Relaxed structures: Cs2CaCl2I2

Films of Cs2CaCl2I2 with (100) faces were cut to different thicknesses. Each has the bulk's composition, and bare surfaces. Indices refer to the conventional cell of the ordered crystal (I4/mmm). The in-plane lattice was held at the bulk's, and all atoms relaxed.

Cs2CaCl2I2 (I4/mmm), relaxed in HSE06 (our DFT code):
{"group": "I4/mmm", "cell": {"a": 5.507, "c": 19.384}, "sites": [["Ca", "2a", 0, 0, 0], ["Cl", "4c", 0, 0.5, 0], ["Cs", "4e", 0, 0, 0.3665], ["I", "4e", 0, 0, 0.1622]]}

Cs2CaCl2I2 (I4/mmm), relaxed in PBEsol (our DFT code):
{"group": "I4/mmm", "cell": {"a": 5.408, "c": 18.825}, "sites": [["Ca", "2a", 0, 0, 0], ["Cl", "4c", 0, 0.5, 0], ["Cs", "4e", 0, 0, 0.3677], ["I", "4e", 0, 0, 0.1644]]}

Cs2CaCl2I2 (I4/mmm), relaxed in r2SCAN+D4 (our DFT code):
{"group": "I4/mmm", "cell": {"a": 5.463, "c": 19.032}, "sites": [["Ca", "2a", 0, 0, 0], ["Cl", "4c", 0, 0.5, 0], ["Cs", "4e", 0, 0, 0.3678], ["I", "4e", 0, 0, 0.1644]]}

Cs2CaCl2I2 (I4/mmm), relaxed in PBEsol+D3(BJ) (SIESTA):
{"group": "I4/mmm", "cell": {"a": 5.319, "c": 18.304}, "sites": [["Ca", "2a", 0, 0, 0], ["Cl", "4c", 0, 0.5, 0], ["Cs", "4e", 0, 0, 0.3692], ["I", "4e", 0, 0, 0.1675]]}

The (100) surface of Cs2CaCl2I2 (I4/mmm), 5.4 Å film, relaxed in HSE06 (our DFT code):
14
Lattice="19.3836 0 0 0 5.5073 0 0 0 15.7036" pbc="T T F"
Cl 0 0 6.383
I 6.589 2.754 6.352
I 12.795 2.754 6.352
Cl 9.692 0 6.574
Ca 9.692 2.754 6.687
Cs 2.616 2.754 6.764
Cs 16.768 2.754 6.764
Cs 7.076 0 8.94
Cs 12.308 0 8.94
Ca 0 0 9.016
Cl 0 2.754 9.13
Cl 9.692 2.754 9.321
I 3.103 0 9.351
I 16.281 0 9.351

The (100) surface of Cs2CaCl2I2 (I4/mmm), 5.4 Å film, relaxed in PBEsol (our DFT code):
14
Lattice="18.825 0 0 0 5.4078 0 0 0 15.7036" pbc="T T F"
I 6.345 2.704 6.343
I 12.48 2.704 6.343
Cl 0 0 6.484
Cl 9.413 0 6.489
Ca 9.413 2.704 6.609
Cs 2.507 2.704 6.829
Cs 16.318 2.704 6.829
Cs 6.906 0 8.874
Cs 11.919 0 8.874
Ca 0 0 9.095
Cl 0 2.704 9.214
Cl 9.413 2.704 9.22
I 3.068 0 9.361
I 15.757 0 9.361

The (100) surface of Cs2CaCl2I2 (I4/mmm), 5.4 Å film, relaxed in r2SCAN (our DFT code):
14
Lattice="19.1576 0 0 0 5.4851 0 0 0 15.7036" pbc="T T F"
I 6.482 2.743 6.345
I 12.676 2.743 6.345
Cl 0 0 6.416
Cl 9.579 0 6.551
Ca 9.579 2.743 6.649
Cs 2.559 2.743 6.745
Cs 16.598 2.743 6.745
Cs 7.02 0 8.958
Cs 12.138 0 8.958
Ca 0 0 9.054
Cl 0 2.743 9.153
Cl 9.579 2.743 9.288
I 3.097 0 9.359
I 16.06 0 9.359

The (100) surface of Cs2CaCl2I2 (I4/mmm), 5.4 Å film, relaxed in r2SCAN+D4 (our DFT code):
14
Lattice="19.0323 0 0 0 5.4636 0 0 0 15.7036" pbc="T T F"
Cl 0 0 6.41
I 6.425 2.732 6.355
I 12.607 2.732 6.355
Cl 9.516 0 6.552
Cs 2.543 2.732 6.727
Ca 9.516 2.732 6.652
Cs 16.489 2.732 6.727
Cs 6.973 0 8.977
Cs 12.059 0 8.977
Ca 0 0 9.051
Cl 0 2.732 9.151
I 3.091 0 9.348
I 15.941 0 9.348
Cl 9.516 2.732 9.294

The (100) surface of Cs2CaCl2I2 (I4/mmm), 5.4 Å film, relaxed in PBEsol+D3(BJ) (SIESTA):
14
Lattice="18.3054 0 0 0 5.3189 0 0 0 15.7036" pbc="T T F"
Cl 9.153 0 6.437
I 6.104 2.659 6.36
I 12.202 2.659 6.36
Cl 0 0 6.508
Ca 9.153 2.659 6.568
Cs 2.404 2.659 6.803
Cs 15.902 2.659 6.803
Cs 6.749 0 8.901
Cs 11.556 0 8.901
Ca 0 0 9.136
Cl 9.153 2.659 9.195
I 3.049 0 9.344
I 15.256 0 9.344
Cl 0 2.659 9.266

The (100) surface of Cs2CaCl2I2 (I4/mmm), 8.1 Å film, relaxed in HSE06 (our DFT code):
21
Lattice="19.3836 0 0 0 5.5073 0 0 0 18.4073" pbc="T T F"
I 6.57 2.754 6.359
I 12.814 2.754 6.359
Cl 0 0 6.487
Cl 9.692 0 6.508
Ca 9.692 2.754 6.532
Cs 2.635 2.754 6.584
Cs 16.749 2.754 6.584
Ca 0 0 9.204
I 3.17 0 9.204
Cs 7.151 0 9.204
Cs 12.232 0 9.204
I 16.213 0 9.204
Cl 0 2.754 9.204
Cl 9.692 2.754 9.204
Cs 2.635 2.754 11.823
Cs 16.749 2.754 11.823
Cl 0 0 11.92
Cl 9.692 0 11.899
Ca 9.692 2.754 11.875
I 6.57 2.754 12.048
I 12.814 2.754 12.048

The (100) surface of Cs2CaCl2I2 (I4/mmm), 8.1 Å film, relaxed in PBEsol (our DFT code):
21
Lattice="18.825 0 0 0 5.4078 0 0 0 18.4073" pbc="T T F"
Cl 0 0 6.515
I 6.332 2.704 6.452
I 12.493 2.704 6.452
Cl 9.413 0 6.55
Cs 2.528 2.704 6.641
Ca 9.413 2.704 6.565
Cs 16.297 2.704 6.641
Ca 0 0 9.204
I 3.114 0 9.204
Cs 6.967 0 9.204
Cs 11.858 0 9.204
I 15.711 0 9.204
Cl 0 2.704 9.204
Cl 9.413 2.704 9.204
Cs 2.528 2.704 11.766
Ca 9.413 2.704 11.842
Cs 16.297 2.704 11.766
Cl 0 0 11.893
Cl 9.413 0 11.857
I 6.332 2.704 11.955
I 12.493 2.704 11.955

The (100) surface of Cs2CaCl2I2 (I4/mmm), 8.1 Å film, relaxed in r2SCAN (our DFT code):
21
Lattice="19.1576 0 0 0 5.4851 0 0 0 18.4073" pbc="T T F"
I 6.465 2.743 6.375
I 12.692 2.743 6.375
Cl 0 0 6.487
Cl 9.579 0 6.531
Ca 9.579 2.743 6.535
Cs 2.571 2.743 6.576
Cs 16.587 2.743 6.576
Ca 0 0 9.204
I 3.156 0 9.204
Cs 7.084 0 9.204
Cs 12.074 0 9.204
I 16.002 0 9.204
Cl 0 2.743 9.204
Cl 9.579 2.743 9.204
Cs 2.571 2.743 11.831
Cs 16.587 2.743 11.831
Cl 0 0 11.92
Cl 9.579 0 11.876
Ca 9.579 2.743 11.872
I 6.465 2.743 12.032
I 12.692 2.743 12.032

The (100) surface of Cs2CaCl2I2 (I4/mmm), 8.1 Å film, relaxed in r2SCAN+D4 (our DFT code):
21
Lattice="19.0323 0 0 0 5.4636 0 0 0 18.4073" pbc="T T F"
I 6.409 2.732 6.391
I 12.624 2.732 6.391
Cl 0 0 6.487
Cl 9.516 0 6.532
Ca 9.516 2.732 6.537
Cs 2.548 2.732 6.573
Cs 16.484 2.732 6.573
Ca 0 0 9.204
I 3.146 0 9.204
Cs 7.035 0 9.204
Cs 11.997 0 9.204
I 15.886 0 9.204
Cl 0 2.732 9.204
Cl 9.516 2.732 9.204
Cs 2.548 2.732 11.834
Cs 16.484 2.732 11.834
Cl 0 0 11.92
Cl 9.516 0 11.876
Ca 9.516 2.732 11.87
I 6.409 2.732 12.016
I 12.624 2.732 12.016

The (100) surface of Cs2CaCl2I2 (I4/mmm), 8.1 Å film, relaxed in PBEsol+D3(BJ) (SIESTA):
21
Lattice="18.3054 0 0 0 5.3189 0 0 0 18.4073" pbc="T T F"
Cl 0 0 6.51
Cl 9.153 0 6.542
I 6.092 2.659 6.521
I 12.213 2.659 6.521
Cs 2.411 2.659 6.645
Ca 9.153 2.659 6.559
Cs 15.894 2.659 6.645
Ca 0 0 9.204
I 3.076 0 9.204
Cs 6.8 0 9.204
Cs 11.506 0 9.204
I 15.229 0 9.204
Cl 0 2.659 9.204
Cl 9.153 2.659 9.204
Cs 2.411 2.659 11.763
Ca 9.153 2.659 11.849
Cs 15.894 2.659 11.763
Cl 0 0 11.897
Cl 9.153 0 11.866
I 6.092 2.659 11.887
I 12.213 2.659 11.887

The (100) surface of Cs2CaCl2I2 (I4/mmm), 10.8 Å film, relaxed in HSE06 (our DFT code):
28
Lattice="19.3836 0 0 0 5.5073 0 0 0 21.1109" pbc="T T F"
I 6.592 2.754 6.254
I 12.792 2.754 6.254
Cl 0 0 6.46
Cl 9.692 0 6.488
Ca 9.692 2.754 6.516
Cs 2.601 2.754 6.651
Cs 16.783 2.754 6.651
Cs 7.099 0 8.981
Cs 12.285 0 8.981
Ca 0 0 9.156
I 3.161 0 9.241
I 16.223 0 9.241
Cl 0 2.754 9.185
Cl 9.692 2.754 9.201
Cl 0 0 11.91
Cl 9.692 0 11.925
I 6.531 2.754 11.87
I 12.853 2.754 11.87
Ca 9.692 2.754 11.955
Cs 2.593 2.754 12.13
Cs 16.791 2.754 12.13
Cs 7.091 0 14.46
Cs 12.293 0 14.46
Ca 0 0 14.595
Cl 0 2.754 14.623
Cl 9.692 2.754 14.65
I 3.1 0 14.857
I 16.283 0 14.857

The (100) surface of Cs2CaCl2I2 (I4/mmm), 10.8 Å film, relaxed in PBEsol (our DFT code):
28
Lattice="18.825 0 0 0 5.4078 0 0 0 21.1109" pbc="T T F"
I 6.347 2.704 6.36
I 12.478 2.704 6.36
Cl 0 0 6.538
Cl 9.413 0 6.514
Ca 9.413 2.704 6.541
Cs 2.511 2.704 6.754
Cs 16.314 2.704 6.754
Cs 6.928 0 9.019
Cs 11.897 0 9.019
Ca 0 0 9.203
Cl 9.413 2.704 9.19
I 3.108 0 9.3
I 15.717 0 9.3
Cl 0 2.704 9.254
I 6.305 2.704 11.811
I 12.52 2.704 11.811
Cl 0 0 11.921
Cl 9.413 0 11.857
Ca 9.413 2.704 11.908
Cs 2.485 2.704 12.092
Cs 16.34 2.704 12.092
Cs 6.901 0 14.357
Cs 11.924 0 14.357
Ca 0 0 14.57
Cl 0 2.704 14.597
Cl 9.413 2.704 14.573
I 3.066 0 14.751
I 15.759 0 14.751

The (100) surface of Cs2CaCl2I2 (I4/mmm), 10.8 Å film, relaxed in r2SCAN (our DFT code):
28
Lattice="19.1576 0 0 0 5.4851 0 0 0 21.1109" pbc="T T F"
I 6.481 2.743 6.276
I 12.677 2.743 6.276
Cl 0 0 6.486
Cl 9.579 0 6.484
Ca 9.579 2.743 6.502
Cs 2.553 2.743 6.655
Cs 16.605 2.743 6.655
Cs 7.048 0 9.011
Cs 12.11 0 9.011
Ca 0 0 9.181
Cl 0 2.743 9.223
Cl 9.579 2.743 9.184
I 3.15 0 9.263
I 16.008 0 9.263
I 6.429 2.743 11.848
I 12.728 2.743 11.848
Cl 0 0 11.927
Cl 9.579 0 11.888
Ca 9.579 2.743 11.929
Cs 2.531 2.743 12.1
Cs 16.627 2.743 12.1
Cs 7.026 0 14.456
Cs 12.132 0 14.456
Ca 0 0 14.609
Cl 0 2.743 14.627
Cl 9.579 2.743 14.625
I 3.098 0 14.835
I 16.06 0 14.835

The (100) surface of Cs2CaCl2I2 (I4/mmm), 10.8 Å film, relaxed in r2SCAN+D4 (our DFT code):
28
Lattice="19.0323 0 0 0 5.4636 0 0 0 21.1109" pbc="T T F"
I 6.423 2.732 6.303
I 12.609 2.732 6.303
Cl 0 0 6.487
Cl 9.516 0 6.491
Ca 9.516 2.732 6.511
Cs 2.536 2.732 6.653
Cs 16.496 2.732 6.653
Cs 7.004 0 9.03
Cs 12.028 0 9.03
Ca 0 0 9.181
Cl 0 2.732 9.229
Cl 9.516 2.732 9.19
I 3.141 0 9.266
I 15.892 0 9.266
I 6.376 2.732 11.845
I 12.657 2.732 11.845
Cl 0 0 11.921
Cl 9.516 0 11.882
Ca 9.516 2.732 11.93
Cs 2.512 2.732 12.081
Cs 16.52 2.732 12.081
Cs 6.98 0 14.458
Cs 12.053 0 14.458
Ca 0 0 14.599
Cl 0 2.732 14.62
Cl 9.516 2.732 14.624
I 3.093 0 14.808
I 15.939 0 14.808

The (100) surface of Cs2CaCl2I2 (I4/mmm), 10.8 Å film, relaxed in PBEsol+D3(BJ) (SIESTA):
28
Lattice="18.3054 0 0 0 5.3189 0 0 0 21.1109" pbc="T T F"
I 6.104 2.659 6.426
I 12.202 2.659 6.426
Cl 9.153 0 6.47
Ca 9.153 2.659 6.502
Cl 0 0 6.594
Cs 2.418 2.659 6.82
Cs 15.887 2.659 6.82
Cs 6.776 0 9.039
Cs 11.529 0 9.039
Cl 9.153 2.659 9.153
Ca 0 0 9.258
Cl 0 2.659 9.336
I 3.077 0 9.371
I 15.229 0 9.371
I 6.076 2.659 11.74
I 12.229 2.659 11.74
Cl 9.153 0 11.774
Ca 9.153 2.659 11.853
Cl 0 0 11.958
Cs 2.376 2.659 12.071
Cs 15.929 2.659 12.071
Cs 6.735 0 14.291
Cs 11.571 0 14.291
Cl 9.153 2.659 14.516
Ca 0 0 14.608
Cl 0 2.659 14.641
I 3.049 0 14.685
I 15.256 0 14.685

The (100) surface of Cs2CaCl2I2 (I4/mmm), 13.5 Å film, relaxed in HSE06 (our DFT code):
35
Lattice="19.3836 0 0 0 5.5073 0 0 0 23.8145" pbc="T T F"
I 6.582 2.754 6.272
I 12.801 2.754 6.272
Cl 0 0 6.426
Cl 9.692 0 6.476
Ca 9.692 2.754 6.502
Cs 2.622 2.754 6.564
Cs 16.762 2.754 6.564
Ca 0 0 9.125
Cs 7.126 0 9.051
Cs 12.257 0 9.051
I 3.155 0 9.156
I 16.228 0 9.156
Cl 0 2.754 9.162
Cl 9.692 2.754 9.179
Cl 0 0 11.907
Cl 9.692 0 11.907
Cs 2.613 2.754 11.907
I 6.536 2.754 11.907
Ca 9.692 2.754 11.907
I 12.848 2.754 11.907
Cs 16.771 2.754 11.907
Cl 9.692 2.754 14.636
Ca 0 0 14.689
I 3.155 0 14.658
I 16.228 0 14.658
Cl 0 2.754 14.653
Cs 7.126 0 14.763
Cs 12.257 0 14.763
Cl 9.692 0 17.338
Cs 2.622 2.754 17.25
Ca 9.692 2.754 17.312
Cs 16.762 2.754 17.25
Cl 0 0 17.388
I 6.582 2.754 17.543
I 12.801 2.754 17.543

The (100) surface of Cs2CaCl2I2 (I4/mmm), 13.5 Å film, relaxed in PBEsol (our DFT code):
35
Lattice="18.825 0 0 0 5.4078 0 0 0 23.8145" pbc="T T F"
I 6.342 2.704 6.422
I 12.483 2.704 6.422
Cl 0 0 6.503
Cl 9.413 0 6.557
Ca 9.413 2.704 6.575
Cs 2.523 2.704 6.68
Cs 16.302 2.704 6.68
Cs 6.946 0 9.126
Cs 11.879 0 9.126
Ca 0 0 9.171
I 3.102 0 9.224
I 15.723 0 9.224
Cl 0 2.704 9.216
Cl 9.413 2.704 9.218
Cl 0 0 11.907
Cl 9.413 0 11.907
Cs 2.504 2.704 11.907
I 6.31 2.704 11.907
Ca 9.413 2.704 11.907
I 12.515 2.704 11.907
Cs 16.321 2.704 11.907
Ca 0 0 14.643
I 3.102 0 14.591
I 15.723 0 14.591
Cl 0 2.704 14.599
Cl 9.413 2.704 14.596
Cs 6.946 0 14.688
Cs 11.879 0 14.688
Cs 2.523 2.704 17.135
Cs 16.302 2.704 17.135
Ca 9.413 2.704 17.239
Cl 0 0 17.311
Cl 9.413 0 17.257
I 6.342 2.704 17.393
I 12.483 2.704 17.393

The (100) surface of Cs2CaCl2I2 (I4/mmm), 13.5 Å film, relaxed in r2SCAN (our DFT code):
35
Lattice="19.1576 0 0 0 5.4851 0 0 0 23.8145" pbc="T T F"
I 6.476 2.743 6.306
I 12.682 2.743 6.306
Cl 0 0 6.438
Cl 9.579 0 6.5
Ca 9.579 2.743 6.511
Cs 2.565 2.743 6.567
Cs 16.592 2.743 6.567
Ca 0 0 9.136
Cs 7.064 0 9.084
Cs 12.093 0 9.084
I 3.144 0 9.175
I 16.014 0 9.175
Cl 0 2.743 9.173
Cl 9.579 2.743 9.186
Cl 0 0 11.907
Cl 9.579 0 11.907
Cs 2.545 2.743 11.907
I 6.433 2.743 11.907
Ca 9.579 2.743 11.907
I 12.724 2.743 11.907
Cs 16.612 2.743 11.907
I 3.144 0 14.64
I 16.014 0 14.64
Cl 0 2.743 14.641
Cl 9.579 2.743 14.628
Ca 0 0 14.678
Cs 7.064 0 14.731
Cs 12.093 0 14.731
Cs 2.565 2.743 17.247
Cs 16.592 2.743 17.247
Cl 9.579 0 17.314
Ca 9.579 2.743 17.303
Cl 0 0 17.377
I 6.476 2.743 17.508
I 12.682 2.743 17.508

The (100) surface of Cs2CaCl2I2 (I4/mmm), 13.5 Å film, relaxed in r2SCAN+D4 (our DFT code):
35
Lattice="19.0323 0 0 0 5.4636 0 0 0 23.8145" pbc="T T F"
I 6.418 2.732 6.336
I 12.615 2.732 6.336
Cl 0 0 6.447
Cl 9.516 0 6.511
Ca 9.516 2.732 6.521
Cs 2.545 2.732 6.576
Cs 16.487 2.732 6.576
Ca 0 0 9.145
Cs 7.017 0 9.101
Cs 12.015 0 9.101
I 3.136 0 9.189
I 15.897 0 9.189
Cl 0 2.732 9.185
Cl 9.516 2.732 9.193
Cl 0 0 11.907
Cl 9.516 0 11.907
Cs 2.526 2.732 11.907
I 6.379 2.732 11.907
Ca 9.516 2.732 11.907
I 12.653 2.732 11.907
Cs 16.506 2.732 11.907
I 3.136 0 14.626
I 15.897 0 14.626
Cl 0 2.732 14.63
Cl 9.516 2.732 14.621
Ca 0 0 14.669
Cs 7.017 0 14.713
Cs 12.015 0 14.713
Cs 2.545 2.732 17.238
Cs 16.487 2.732 17.238
Cl 9.516 0 17.304
Ca 9.516 2.732 17.293
Cl 0 0 17.367
I 6.418 2.732 17.479
I 12.615 2.732 17.479

The (100) surface of Cs2CaCl2I2 (I4/mmm), 13.5 Å film, relaxed in PBEsol+D3(BJ) (SIESTA):
35
Lattice="18.3054 0 0 0 5.3189 0 0 0 23.8145" pbc="T T F"
Cl 0 0 6.534
Cl 9.153 0 6.589
I 6.099 2.659 6.554
Ca 9.153 2.659 6.596
I 12.206 2.659 6.554
Cs 2.42 2.659 6.742
Cs 15.885 2.659 6.742
Ca 0 0 9.201
Cs 6.784 0 9.204
Cs 11.521 0 9.204
Cl 9.153 2.659 9.241
I 3.071 0 9.287
I 15.234 0 9.287
Cl 0 2.659 9.267
Cl 0 0 11.907
Cl 9.153 0 11.907
Cs 2.39 2.659 11.907
I 6.078 2.659 11.907
Ca 9.153 2.659 11.907
I 12.228 2.659 11.907
Cs 15.915 2.659 11.907
I 3.071 0 14.528
I 15.234 0 14.528
Cl 0 2.659 14.547
Ca 0 0 14.614
Cs 6.784 0 14.611
Cs 11.521 0 14.611
Cl 9.153 2.659 14.574
Cs 2.42 2.659 17.072
Cs 15.885 2.659 17.072
Cl 9.153 0 17.226
Ca 9.153 2.659 17.218
Cl 0 0 17.281
I 6.099 2.659 17.26
I 12.206 2.659 17.26
